Relaxed surfaces of Rh2NaO4 (Pmmn)

Miller indices refer to the conventional cell with roughly a = 6.1 Å, b = 10.9 Å, c = 5.3 Å. A slab's termination, or an adsorbate's site, needn't be the most stable one. Unless it was free, the lattice is the bulk crystal's, which may come from another functional.

A (010) slab (8 Na, 32 O and 16 Rh atoms), relaxed in r2SCAN:
56
Lattice="6.0952 0 0 0 10.5682 0 0 0 25.8526" pbc="T T F"
Na 4.572 0.957 7.748
Na 1.525 6.202 7.772
O 4.572 9.766 9.126
O 0.003 1.819 9.154
O 3.046 1.819 9.154
O 1.525 4.459 9.193
O 4.572 4.482 9.225
O 0.017 7.105 9.16
O 3.032 7.105 9.16
O 1.525 9.737 9.292
Rh 4.572 2.717 10.14
Rh 4.572 8 10.108
Rh 3.062 0.062 10.183
Rh 6.082 0.062 10.183
Rh 1.525 2.693 10.161
Rh 3.057 5.348 10.186
Rh 6.088 5.348 10.186
Rh 1.525 7.977 10.202
O 1.525 0.934 11.131
O 4.572 0.976 11.148
O 4.572 6.276 11.123
O 0.007 3.573 11.176
O 3.042 3.573 11.176
O 1.525 6.206 11.161
O 3.07 8.859 11.182
O 6.075 8.859 11.182
Na 4.572 2.577 12.938
Na 1.524 4.532 12.928
Na 4.572 7.861 12.915
Na 1.524 9.816 12.925
O 1.525 0.922 14.692
O 4.572 0.992 14.73
O 3.07 3.575 14.671
O 6.075 3.575 14.671
O 1.525 6.218 14.722
O 4.572 6.26 14.705
O 0.007 8.858 14.677
O 3.042 8.858 14.676
Rh 3.057 0.064 15.667
Rh 6.088 0.064 15.667
Rh 1.525 2.693 15.651
Rh 4.572 2.716 15.744
Rh 3.062 5.346 15.67
Rh 6.082 5.346 15.67
Rh 1.525 7.977 15.692
Rh 4.572 8.001 15.713
O 1.525 4.453 16.56
O 4.572 9.766 16.628
O 0.017 1.821 16.693
O 3.032 1.821 16.693
O 4.572 4.482 16.727
O 0.003 7.103 16.698
O 3.046 7.103 16.698
O 1.525 9.743 16.66
Na 1.525 0.918 18.081
Na 4.572 6.241 18.104

A (010) slab (8 Na, 32 O and 16 Rh atoms, net moment 2.1 μB), relaxed in r2SCAN with the first 20 atoms held:
56
Lattice="6.0952 0 0 0 10.5682 0 0 0 24.1128" pbc="T T F"
Rh 4.571 2.663 10.115
Rh 4.571 7.947 10.115
Rh 0 0 10.168
Rh 3.048 0 10.168
Rh 1.524 2.621 10.222
Rh 0 5.284 10.168
Rh 3.048 5.284 10.168
Rh 1.524 7.905 10.222
O 4.571 0.923 11.098
O 4.571 6.207 11.098
O 1.524 0.849 11.166
O 3.064 3.517 11.187
O 6.079 3.517 11.187
O 1.524 6.133 11.166
O 3.064 8.801 11.187
O 6.079 8.801 11.187
Na 4.571 2.52 12.926
Na 1.524 4.475 12.926
Na 4.571 7.804 12.926
Na 1.524 9.759 12.926
Na 1.524 2.789 7.616
Na 1.524 8.073 7.616
Na 4.571 0.843 7.764
Na 4.571 6.127 7.764
O 0.024 1.77 9.079
O 3.023 1.77 9.079
O 4.571 4.417 9.107
O 0.024 7.054 9.079
O 3.023 7.054 9.079
O 4.571 9.701 9.107
O 1.524 4.375 9.179
O 1.524 9.659 9.179
O 1.524 0.84 14.713
O 4.571 0.909 14.716
O 3.056 3.514 14.665
O 6.087 3.514 14.665
O 1.524 6.124 14.713
O 4.571 6.193 14.716
O 3.056 8.798 14.665
O 6.087 8.798 14.665
Rh 1.523 2.623 15.676
Rh 4.572 2.652 15.742
Rh 3.066 5.271 15.7
Rh 6.077 5.271 15.7
Rh 1.524 7.908 15.676
Rh 4.571 7.936 15.742
Rh 3.066 10.555 15.7
Rh 6.077 10.555 15.7
O 0.008 1.749 16.6
O 3.039 1.749 16.6
O 1.523 4.385 16.576
O 0.009 7.033 16.6
O 3.039 7.033 16.6
O 1.525 9.669 16.576
O 4.572 4.405 16.671
O 4.571 9.689 16.671
